Relaxed structures from a DFT study of an O vacancy holding one H in amorphous InGaZnO4

They can include metastable forms and reference structures, such as a clean host or a free molecule. Learned potentials proposed many of the starting structures, and made any amorphous part.

A periodic cell (Ga24HIn24O95Zn24, charge +1), relaxed in HSE06:
168
Lattice="12.747 0 0 0 12.747 0 0 0 12.747" pbc="T T T"
O 7.104 3.059 0.148
In 6.93 10.098 0.12
O 8.016 12.117 0.127
In 8.978 1.887 0.168
O 10.168 3.555 0.245
O 3.758 6.964 0.21
O 6.813 5.79 0.28
O 10.419 6.919 0.262
Zn 5.467 2.092 0.431
O 10.993 0.19 0.548
Ga 9.763 11.473 0.459
O 5.92 8.311 0.581
O 9.002 9.607 0.609
In 0.163 3.223 0.768
O 0.99 6.72 1.136
In 3.845 12.139 1.239
Zn 3.979 8.729 1.297
O 0.042 10.611 1.471
O 5.555 0.605 1.649
Zn 3.332 4.028 1.715
Zn 7.014 7.159 1.672
Zn 6.755 4.359 1.767
O 5.069 3.341 2.007
Zn 10.164 4.071 2.077
Ga 10.362 7.013 2.082
Zn 11.985 12.318 2.143
O 8.459 1.616 2.171
O 1.784 2.878 2.17
O 6.996 10.233 2.295
In 7.517 12.525 2.27
Ga 2.123 1.048 2.393
O 11.628 2.753 2.368
O 9.5 11.565 2.445
O 4.021 10.451 2.524
O 11.281 5.573 2.672
O 8.588 7.323 2.705
O 10.972 8.624 2.708
In 8.967 9.478 2.802
O 8.36 4.413 2.918
O 3.45 7.801 2.97
Ga 12.427 9.68 3.025
In 1.515 6.912 3.102
O 0.513 0.671 3.18
Zn 5.192 1.787 3.239
O 6.202 6.088 3.196
O 3.001 5.183 3.361
Ga 5.629 10.465 3.501
Ga 4.456 6.416 3.667
O 3.286 1.513 3.888
O 1.102 8.887 3.894
O 11.816 11.162 3.934
O 6.217 12.14 3.91
Ga 11.846 2.274 4.111
In 8.442 2.554 4.079
Zn 2.972 9.666 4.134
Ga 8.006 5.892 4.191
In 2.344 3.46 4.496
In 9.933 11.825 4.626
O 6.408 2.074 4.745
In 11.408 5.342 4.724
O 8.48 0.545 4.834
O 10.304 3.382 4.777
O 5.053 9.416 4.832
O 8.959 9.878 4.826
Zn 0.332 12.352 4.835
O 0.522 6.35 4.859
O 0.334 3.418 5.009
O 9.663 6.439 4.971
O 2.328 11.581 4.971
O 11.337 0.821 5.107
Ga 3.252 0.38 5.38
O 4.458 6.804 5.444
Ga 6.709 0.259 5.471
O 7.611 4.519 5.524
O 3.953 3.597 5.803
Zn 5.868 3.618 5.82
O 7.341 7.181 5.868
Ga 5.713 8.105 5.926
O 4.858 0.046 6.101
In 9.443 8.222 6.06
O 11.513 8.939 6.12
In 0.541 7.946 6.162
O 2.243 1.383 6.563
Zn 3.724 5.505 6.604
O 2.211 9.102 6.619
Zn 9.634 3.833 6.662
O 11.461 4.916 6.838
Zn 1.815 10.941 6.765
O 10.091 11.711 6.784
O 0.138 12.059 6.8
Ga 0.229 3.821 6.991
O 1.948 4.514 7.051
Ga 7.311 5.665 7.119
Zn 11.671 10.545 7.104
O 7.083 12.243 7.181
In 10.898 0.864 7.253
O 5.612 4.933 7.4
O 9.368 2.143 7.624
O 12.563 2.112 7.606
O 5.494 8.739 7.619
Ga 8.54 11.299 7.711
In 3.2 2.859 7.827
O 8.382 9.456 7.772
Ga 1.095 0.646 7.904
O 10.125 7.202 7.941
O 8.652 4.76 8.072
In 5.162 12.37 8.086
O 3.405 6.793 8.227
In 3.551 8.909 8.231
O 0.318 7.192 8.263
O 2.176 11.931 8.399
O 4.717 1.641 8.492
Ga 11.584 5.988 8.461
O 7.016 6.755 8.819
O 0.129 4.477 8.939
Zn 9.954 8.924 8.875
O 11.576 9.977 9.02
In 1.799 5.696 9.069
O 4.526 10.71 9.147
In 5.079 5.904 9.207
O 11.8 0.314 9.308
O 1.783 1.804 9.336
In 6.814 8.836 9.307
O 3.432 4.318 9.393
O 9.178 11.664 9.389
In 8.814 2.819 9.515
In 8.927 6.286 9.581
Zn 0.221 8.593 9.728
O 2.111 9.362 9.756
In 12.596 2.502 9.87
O 6.779 3.184 10.037
Ga 10.979 11.527 9.953
Ga 5.555 1.874 10.1
Ga 2.017 11.224 10.082
O 6.051 0.088 10.186
O 10.753 3.159 10.24
O 10.938 6.042 10.232
O 8.838 8.278 10.381
O 5.018 7.788 10.525
O 6.75 10.339 10.764
Zn 7.94 12.323 10.757
O 1.865 6.679 10.93
Ga 5.029 11.378 10.852
O 8.769 1.31 10.989
O 8.707 4.757 10.968
Zn 2.521 1.249 11.101
O 5.349 5.166 11.148
Zn 3.121 8.206 11.133
O 0.509 11.373 11.146
O 3.212 12.159 11.139
Zn 3.738 3.983 11.257
O 4.335 2.121 11.533
Ga 10.652 4.544 11.469
Ga 7.033 4.367 11.606
O 12.315 8.451 11.576
O 10.559 10.818 11.623
O 0.666 1.8 11.915
In 10.196 8.684 11.905
Zn 12.433 0.114 12.024
O 12.438 4.719 12.189
Ga 5.43 6.83 12.174
H 3.014 10.3 12.377
Zn 12.3 6.657 12.458
Zn 0.511 9.91 12.521
Ga 2.178 6.08 12.647
O 2.585 9.471 12.632
O 2.569 4.307 12.723
O 4.997 11.02 12.665

A periodic cell (Ga24HIn24O95Zn24, charge +1), relaxed in r2SCAN:
168
Lattice="12.747 0 0 0 12.747 0 0 0 12.747" pbc="T T T"
O 2.505 4.281 0.029
In 8.685 1.83 0.121
O 6.809 2.938 0.092
O 9.909 3.489 0.238
In 6.94 10.174 0.22
O 8.145 12.278 0.247
O 6.841 5.744 0.314
O 10.42 6.912 0.267
Zn 5.102 2.084 0.53
O 3.9 6.703 0.522
Ga 9.879 11.505 0.488
O 11.214 0.086 0.598
O 5.947 8.343 0.633
O 9.009 9.652 0.635
In 0.294 3.238 0.806
O 0.988 6.697 1.143
In 3.242 11.518 1.052
Zn 3.934 8.592 1.344
O 0.164 10.435 1.485
O 4.038 0.871 1.617
Zn 7.022 7.132 1.692
Zn 3.404 4.12 1.774
Zn 6.766 4.292 1.775
Zn 10.165 4.001 2.034
Ga 10.389 6.956 2.09
Zn 12.288 12.218 2.102
O 8.208 1.718 2.183
O 5.109 3.345 2.176
O 11.648 2.703 2.326
O 1.836 2.991 2.275
Ga 2.335 1.188 2.432
O 7.051 10.375 2.404
O 9.674 11.502 2.471
In 7.785 12.488 2.502
O 11.296 5.494 2.648
O 3.965 10.333 2.584
O 8.61 7.303 2.705
O 11.005 8.552 2.763
In 9.013 9.43 2.819
O 8.369 4.428 2.906
O 0.714 0.635 3.133
In 1.537 6.859 3.126
O 3.456 7.81 3.095
Ga 12.479 9.589 3.061
Zn 5.13 1.681 3.297
O 6.241 6.123 3.251
O 3.05 5.21 3.444
Ga 5.551 10.622 3.463
Ga 4.504 6.435 3.74
O 5.945 12.449 3.666
O 11.965 11.121 3.939
O 1.11 8.803 3.999
O 3.269 1.602 4.059
Ga 11.827 2.267 4.082
In 8.382 2.6 4.113
Ga 8.027 5.895 4.186
Zn 3.019 9.558 4.274
O 8.405 0.33 4.611
In 2.321 3.52 4.59
In 10.077 11.749 4.626
In 11.433 5.29 4.715
O 10.278 3.327 4.769
O 9.003 9.856 4.844
Zn 0.431 12.374 4.808
O 6.428 2.063 4.853
O 0.548 6.273 4.889
O 5.174 9.564 4.88
O 0.269 3.431 5.011
O 9.696 6.408 4.969
O 2.355 11.553 4.983
O 11.366 0.786 5.057
Ga 6.654 0.232 5.426
Ga 3.229 0.368 5.434
O 7.638 4.521 5.535
O 4.528 6.902 5.508
Zn 5.889 3.614 5.894
O 3.983 3.661 5.866
O 7.4 7.208 5.898
Ga 5.81 8.205 5.934
In 0.573 7.924 6.141
In 9.483 8.192 6.083
O 11.539 8.931 6.136
O 4.852 12.682 6.087
O 2.211 1.392 6.586
Zn 9.626 3.853 6.65
Zn 3.782 5.548 6.615
O 2.291 9.089 6.553
Zn 1.808 10.911 6.752
O 10.131 11.701 6.763
O 0.148 12.064 6.783
O 11.427 4.912 6.865
Ga 0.205 3.834 7.007
O 1.921 4.529 7.015
Ga 7.335 5.695 7.136
Zn 11.722 10.535 7.109
O 7.105 12.227 7.126
In 10.884 0.873 7.229
O 5.653 4.948 7.426
O 9.299 2.122 7.535
O 12.516 2.13 7.597
O 5.566 8.818 7.643
Ga 8.566 11.29 7.669
In 3.187 2.881 7.824
O 8.422 9.451 7.79
Ga 1.057 0.648 7.913
O 10.141 7.2 7.981
O 8.662 4.761 8.091
In 5.176 12.347 8.092
O 3.442 6.795 8.224
In 3.601 8.9 8.206
O 0.329 7.187 8.284
O 2.217 11.939 8.353
O 4.71 1.631 8.453
Ga 11.581 5.972 8.504
O 7.025 6.772 8.845
Zn 9.995 8.934 8.898
O 0.137 4.491 8.972
O 11.621 9.984 9.025
In 1.814 5.727 9.088
In 5.099 5.902 9.243
O 4.534 10.699 9.236
O 11.885 0.304 9.29
O 1.745 1.857 9.283
O 9.243 11.706 9.328
In 8.736 2.845 9.438
O 3.429 4.33 9.398
In 6.871 8.851 9.357
In 8.929 6.292 9.631
Zn 0.215 8.578 9.736
O 2.114 9.327 9.694
In 12.536 2.51 9.88
O 6.701 3.247 9.976
Ga 1.984 11.166 9.98
Ga 11.026 11.543 9.956
O 6.062 0.102 10.137
Ga 5.529 1.889 10.079
O 10.674 3.159 10.196
O 10.928 6.009 10.284
O 8.861 8.3 10.402
O 5.049 7.818 10.608
Zn 7.984 12.286 10.697
O 6.885 10.402 10.813
O 8.66 1.318 10.896
Ga 5.169 11.353 10.876
O 3.18 12.307 10.942
Zn 2.472 1.503 11.041
O 8.633 4.737 10.979
O 2.053 6.703 10.973
O 5.3 5.187 11.195
Zn 3.182 8.367 11.165
O 0.59 11.28 11.164
Zn 3.68 4.05 11.282
O 4.265 2.17 11.458
Ga 10.545 4.468 11.513
Ga 6.955 4.327 11.616
O 12.363 8.399 11.585
O 10.536 10.827 11.595
O 0.687 1.828 11.89
In 10.235 8.703 11.938
H 2.856 12.182 11.865
Zn 12.634 0.046 12.087
O 12.317 4.648 12.237
Ga 5.445 6.825 12.244
Zn 12.294 6.588 12.434
Zn 0.753 9.737 12.557
Ga 2.257 6.119 12.702
O 2.731 9.439 12.71
O 5.112 11.251 12.691

A periodic cell (Ga24HIn24O95Zn24, charge +1), relaxed in HSE06:
168
Lattice="12.747 0 0 0 12.747 0 0 0 12.747" pbc="T T T"
O 2.555 4.295 0.009
In 8.658 1.84 0.12
O 6.798 2.944 0.089
O 9.9 3.477 0.231
In 6.941 10.172 0.212
O 8.15 12.276 0.246
O 6.828 5.743 0.31
O 10.429 6.952 0.286
Zn 5.073 2.098 0.54
O 3.901 6.735 0.485
Ga 9.882 11.511 0.488
O 11.239 0.055 0.609
O 5.965 8.343 0.618
O 9.014 9.666 0.632
In 0.244 3.2 0.792
In 3.249 11.54 1.059
O 1.005 6.669 1.163
Zn 3.934 8.596 1.333
O 0.124 10.386 1.488
O 4.06 0.885 1.687
Zn 7.009 7.124 1.696
Zn 3.351 4.103 1.804
Zn 6.746 4.298 1.768
Zn 10.149 4.002 2.026
Ga 10.372 6.964 2.104
Zn 12.325 12.186 2.1
O 8.189 1.698 2.168
O 1.79 2.97 2.193
O 5.086 3.369 2.166
O 11.618 2.686 2.319
O 7.052 10.37 2.393
Ga 2.337 1.218 2.451
O 9.66 11.499 2.476
In 7.782 12.476 2.499
O 3.983 10.326 2.573
O 11.258 5.493 2.658
O 8.597 7.313 2.706
O 10.987 8.543 2.806
In 9.009 9.435 2.815
O 8.344 4.413 2.916
O 0.732 0.616 3.127
In 1.537 6.852 3.138
O 3.451 7.782 3.085
Ga 12.464 9.575 3.077
Zn 5.113 1.728 3.32
O 6.234 6.126 3.268
O 3.031 5.188 3.496
Ga 5.561 10.613 3.462
O 5.966 12.428 3.679
Ga 4.495 6.421 3.754
O 11.962 11.114 3.946
O 1.116 8.799 3.995
O 3.237 1.677 4.091
Ga 11.813 2.27 4.073
In 8.391 2.574 4.082
Ga 8.022 5.883 4.19
Zn 3.019 9.565 4.236
O 8.414 0.335 4.6
In 10.078 11.751 4.615
In 2.323 3.567 4.736
In 11.419 5.284 4.712
O 6.449 2.072 4.84
O 10.256 3.319 4.758
O 9.02 9.853 4.836
Zn 0.433 12.374 4.8
O 0.515 6.295 4.881
O 5.183 9.555 4.877
O 11.356 0.79 5.047
O 0.246 3.432 4.99
O 9.688 6.408 4.963
O 2.382 11.577 4.981
Ga 6.66 0.238 5.412
Ga 3.233 0.4 5.436
O 4.533 6.897 5.513
O 7.656 4.54 5.569
O 4.044 3.65 5.939
Zn 5.94 3.612 5.935
O 7.407 7.225 5.917
Ga 5.81 8.202 5.939
In 0.57 7.928 6.142
In 9.496 8.191 6.063
O 4.858 12.735 6.093
O 11.544 8.927 6.15
O 2.214 1.391 6.607
Zn 9.59 3.86 6.642
O 2.268 9.09 6.579
Zn 3.843 5.541 6.655
Zn 1.826 10.927 6.736
O 10.125 11.718 6.75
O 0.153 12.059 6.764
O 1.913 4.454 6.912
O 11.414 4.903 6.856
Ga 0.182 3.822 7.001
Zn 11.711 10.549 7.102
O 7.104 12.227 7.108
In 10.876 0.882 7.205
Ga 7.36 5.728 7.161
O 5.686 4.989 7.468
O 9.308 2.13 7.55
O 12.506 2.119 7.588
O 5.553 8.783 7.657
Ga 8.568 11.301 7.661
O 8.42 9.468 7.789
Ga 1.041 0.635 7.913
In 3.184 2.865 7.851
O 10.136 7.196 7.965
O 8.668 4.773 8.114
In 5.195 12.368 8.085
O 3.424 6.793 8.23
In 3.595 8.9 8.202
O 0.327 7.176 8.279
O 2.188 11.93 8.357
O 4.705 1.625 8.486
Ga 11.576 5.969 8.482
O 0.163 4.484 8.936
O 7.052 6.798 8.874
Zn 9.997 8.925 8.88
O 11.616 9.986 9.015
In 1.807 5.739 9.107
In 5.107 5.956 9.249
O 4.547 10.722 9.202
O 11.885 0.295 9.264
O 1.733 1.85 9.281
In 6.897 8.861 9.338
O 9.24 11.72 9.315
In 8.752 2.844 9.447
O 3.408 4.346 9.375
In 8.946 6.295 9.647
Zn 0.215 8.582 9.736
O 2.127 9.324 9.69
In 12.536 2.498 9.858
Ga 11.02 11.542 9.939
O 6.726 3.218 9.99
Ga 1.983 11.159 9.979
O 6.08 0.093 10.139
Ga 5.543 1.875 10.099
O 10.69 3.149 10.193
O 10.936 5.98 10.258
O 8.899 8.3 10.403
O 5.039 7.811 10.6
Zn 7.999 12.295 10.701
O 6.882 10.377 10.803
O 8.676 1.327 10.908
Ga 5.18 11.342 10.857
O 3.182 12.296 10.928
Zn 2.466 1.486 11.04
O 8.641 4.743 10.986
O 2.026 6.694 10.979
O 5.327 5.194 11.164
Zn 3.171 8.35 11.172
O 0.591 11.273 11.155
Zn 3.71 4.058 11.257
O 4.263 2.168 11.456
Ga 10.552 4.452 11.507
Ga 6.964 4.325 11.609
O 12.357 8.4 11.582
O 10.525 10.843 11.581
H 2.877 12.162 11.848
O 0.662 1.83 11.865
In 10.245 8.724 11.942
Zn 12.646 0.036 12.086
Ga 5.452 6.83 12.233
O 12.299 4.647 12.262
Zn 12.292 6.595 12.468
Zn 0.763 9.739 12.561
Ga 2.265 6.109 12.704
O 2.728 9.431 12.705
O 5.118 11.243 12.671
